Relaxed structures from a DFT study of these cases:
- O in place of one Al atom in the top plane of the Al-terminated γ-TiAl(110) surface; indices of the four-atom cell
- O in place of one Al atom 2.7 Å below the Al-terminated γ-TiAl(110) surface; indices of the four-atom cell
- O in place of one Al atom 5.5 Å below the Al-terminated γ-TiAl(110) surface; indices of the four-atom cell

They can include metastable forms, forms that only their symmetry keeps from distorting, and reference structures, such as a clean host or a free molecule. Many lattices were held, and may come from another functional. Learned potentials proposed many of the starting structures, and made any amorphous part.

A slab (29 Al, 1 O and 24 Ti atoms), relaxed in rev-vdW-DF2 with the first 18 atoms held:
54
Lattice="8.5959 0 0 -2.7507 7.9604 0 0 0 24.7" pbc="T T F"
Al 4.298 0 5.5
Al -0.459 1.327 5.5
Al 3.381 2.654 5.5
Al -1.375 3.98 5.5
Al 2.464 5.307 5.5
Al -2.292 6.634 5.5
Ti 1.92 0.663 6.904
Ti 5.759 1.99 6.904
Ti 1.003 3.317 6.904
Ti 4.842 4.644 6.904
Ti 0.086 5.97 6.904
Ti 3.925 7.297 6.904
Al 4.298 0 8.307
Al -0.459 1.327 8.307
Al 3.381 2.654 8.307
Al -1.375 3.98 8.307
Al 2.464 5.307 8.307
Al -2.292 6.634 8.307
Ti 1.911 0.661 9.728
Ti 5.754 1.987 9.713
Ti 1.008 3.317 9.715
Ti 4.851 4.645 9.729
Ti 0.088 5.97 9.751
Ti 3.926 7.294 9.752
Al 8.125 1.309 11.113
Al 3.381 2.653 11.101
Al -1.365 3.996 11.107
Al 2.463 5.314 11.132
Al -2.288 6.634 11.138
Al 1.549 7.951 11.129
Ti 5.776 1.999 12.449
Ti 1.888 0.659 12.496
Ti 0.976 3.307 12.458
Ti 4.874 4.651 12.493
Ti 0.136 5.988 12.589
Ti 3.886 7.279 12.592
Al 4.293 0.051 13.916
Al 8.11 1.294 13.927
Al 3.385 2.651 13.871
Al -1.371 4.012 13.91
Al 2.471 5.248 13.899
Al -2.273 6.653 13.978
Ti 0.919 3.294 15.241
Ti 4.832 4.694 15.246
Ti 1.969 0.695 15.297
Ti 5.79 2.024 15.271
Ti 3.606 7.121 15.738
Ti 0.486 6.06 15.771
Al 8.126 1.283 16.615
Al 3.281 2.892 16.565
Al -1.376 4.042 16.622
Al -2.262 6.642 16.658
Al 4.196 0.443 16.795
O 2.028 6.672 16.822

A slab (29 Al, 1 O and 24 Ti atoms), relaxed in rev-vdW-DF2 with the first 18 atoms held:
54
Lattice="8.5959 0 0 -2.7507 7.9604 0 0 0 24.7" pbc="T T F"
Al 4.298 0 5.5
Al -0.459 1.327 5.5
Al 3.381 2.654 5.5
Al -1.375 3.98 5.5
Al 2.464 5.307 5.5
Al -2.292 6.634 5.5
Ti 1.92 0.663 6.904
Ti 5.759 1.99 6.904
Ti 1.003 3.317 6.904
Ti 4.842 4.644 6.904
Ti 0.086 5.97 6.904
Ti 3.925 7.297 6.904
Al 4.298 0 8.307
Al -0.459 1.327 8.307
Al 3.381 2.654 8.307
Al -1.375 3.98 8.307
Al 2.464 5.307 8.307
Al -2.292 6.634 8.307
Ti 1.904 0.658 9.732
Ti 5.776 1.994 9.732
Ti 0.984 3.306 9.728
Ti 4.873 4.652 9.735
Ti 0.056 5.961 9.735
Ti 3.946 7.307 9.729
Al -0.457 1.324 11.13
Al 3.383 2.653 11.113
Al -1.37 3.984 11.143
Al 2.465 5.306 11.058
Al 6.3 6.626 11.142
Al 1.547 7.957 11.114
Ti 1.894 0.649 12.502
Ti 5.788 1.997 12.501
Ti 1.002 3.311 12.528
Ti 4.847 4.639 12.548
Ti 0.085 5.969 12.55
Ti 3.93 7.297 12.529
Al 2.466 5.302 13.722
Al 4.287 0.034 13.872
Al 3.397 2.607 13.868
Al -0.455 1.325 13.976
Al -1.376 3.997 13.998
Al 6.307 6.609 13.997
Ti 1.983 0.668 15.353
Ti 5.7 1.972 15.353
Ti 1.213 3.431 15.392
Ti 4.542 4.618 15.424
Ti 0.394 5.985 15.432
Ti 3.722 7.169 15.399
O 2.471 5.3 15.631
Al -0.454 1.321 16.621
Al -1.346 4.013 16.632
Al 6.281 6.585 16.633
Al 4.277 0.106 16.747
Al 3.409 2.533 16.745

A slab (29 Al, 1 O and 24 Ti atoms), relaxed in rev-vdW-DF2 with the first 18 atoms held:
54
Lattice="8.5959 0 0 -2.7507 7.9604 0 0 0 24.7" pbc="T T F"
Al 4.298 0 5.5
Al -0.459 1.327 5.5
Al 3.381 2.654 5.5
Al -1.375 3.98 5.5
Al 2.464 5.307 5.5
Al -2.292 6.634 5.5
Ti 1.92 0.663 6.904
Ti 5.759 1.99 6.904
Ti 1.003 3.317 6.904
Ti 4.842 4.644 6.904
Ti 0.086 5.97 6.904
Ti 3.925 7.297 6.904
Al 4.298 0 8.307
Al -0.459 1.327 8.307
Al 3.381 2.654 8.307
Al -1.375 3.98 8.307
Al 2.464 5.307 8.307
Al -2.292 6.634 8.307
Ti 1.921 0.662 9.731
Ti 5.762 1.987 9.715
Ti 1.002 3.318 9.732
Ti 4.838 4.647 9.715
Ti 0.099 5.977 9.735
Ti 3.918 7.295 9.74
Al 4.294 0.001 11.129
Al -0.453 1.33 11.116
Al 3.382 2.656 11.128
Al -1.375 3.979 11.098
Al 2.461 5.306 11.131
Al -2.293 6.638 11.114
Ti 1.929 0.666 12.505
Ti 5.751 1.957 12.483
Ti 0.982 3.319 12.503
Ti 4.819 4.666 12.483
Ti 0.039 5.957 12.507
Ti 3.946 7.308 12.516
Al 4.302 0.007 13.934
Al -0.427 1.324 13.929
O 5.438 3.365 13.944
Al -1.286 4.012 13.933
Al 2.469 5.302 13.932
Al -2.291 6.649 13.933
Ti 1.903 0.644 15.35
Ti 0.958 3.307 15.345
Ti 0.063 5.964 15.345
Ti 5.78 1.98 15.413
Ti 4.852 4.657 15.42
Ti 3.944 7.301 15.372
Al 4.287 0.008 16.647
Al 3.357 2.645 16.573
Al 2.457 5.286 16.639
Al -0.434 1.327 16.677
Al -1.34 3.989 16.715
Al -2.275 6.642 16.677

A slab (29 Al, 1 O and 24 Ti atoms), relaxed in rev-vdW-DF2 with the first 18 atoms held:
54
Lattice="8.5959 0 0 -2.7507 7.9604 0 0 0 24.7" pbc="T T F"
Al 4.298 0 5.5
Al -0.459 1.327 5.5
Al 3.381 2.654 5.5
Al -1.375 3.98 5.5
Al 2.464 5.307 5.5
Al -2.292 6.634 5.5
Ti 1.92 0.663 6.904
Ti 5.759 1.99 6.904
Ti 1.003 3.317 6.904
Ti 4.842 4.644 6.904
Ti 0.086 5.97 6.904
Ti 3.925 7.297 6.904
Al 4.298 0 8.307
Al -0.459 1.327 8.307
Al 3.381 2.654 8.307
Al -1.375 3.98 8.307
Al 2.464 5.307 8.307
Al -2.292 6.634 8.307
Ti 1.936 0.668 9.734
Ti 5.738 1.937 9.709
Ti 0.989 3.318 9.736
Ti 4.795 4.669 9.708
Ti 0.043 5.957 9.734
Ti 3.945 7.306 9.738
Al -0.42 1.328 11.128
O 5.474 3.375 11.137
Al -1.278 4.008 11.134
Al 2.459 5.316 11.129
Al -2.289 6.655 11.129
Al 1.549 7.95 11.129
Ti 1.94 0.672 12.52
Ti 0.992 3.32 12.523
Ti 0.041 5.959 12.526
Ti 3.945 7.31 12.519
Ti 5.74 1.94 12.565
Ti 4.8 4.672 12.566
Al -0.45 1.334 13.945
Al 2.457 5.311 13.943
Al 1.546 7.957 13.946
Al 3.386 2.659 13.953
Al -1.373 3.982 13.97
Al -2.292 6.64 13.951
Ti 1.915 0.662 15.361
Ti 5.766 1.993 15.4
Ti 0.999 3.317 15.365
Ti 4.841 4.649 15.4
Ti 0.098 5.981 15.365
Ti 3.921 7.297 15.368
Al 4.293 0.001 16.683
Al -0.449 1.326 16.687
Al 3.369 2.649 16.685
Al -1.36 3.989 16.695
Al 2.458 5.308 16.684
Al -2.287 6.64 16.687
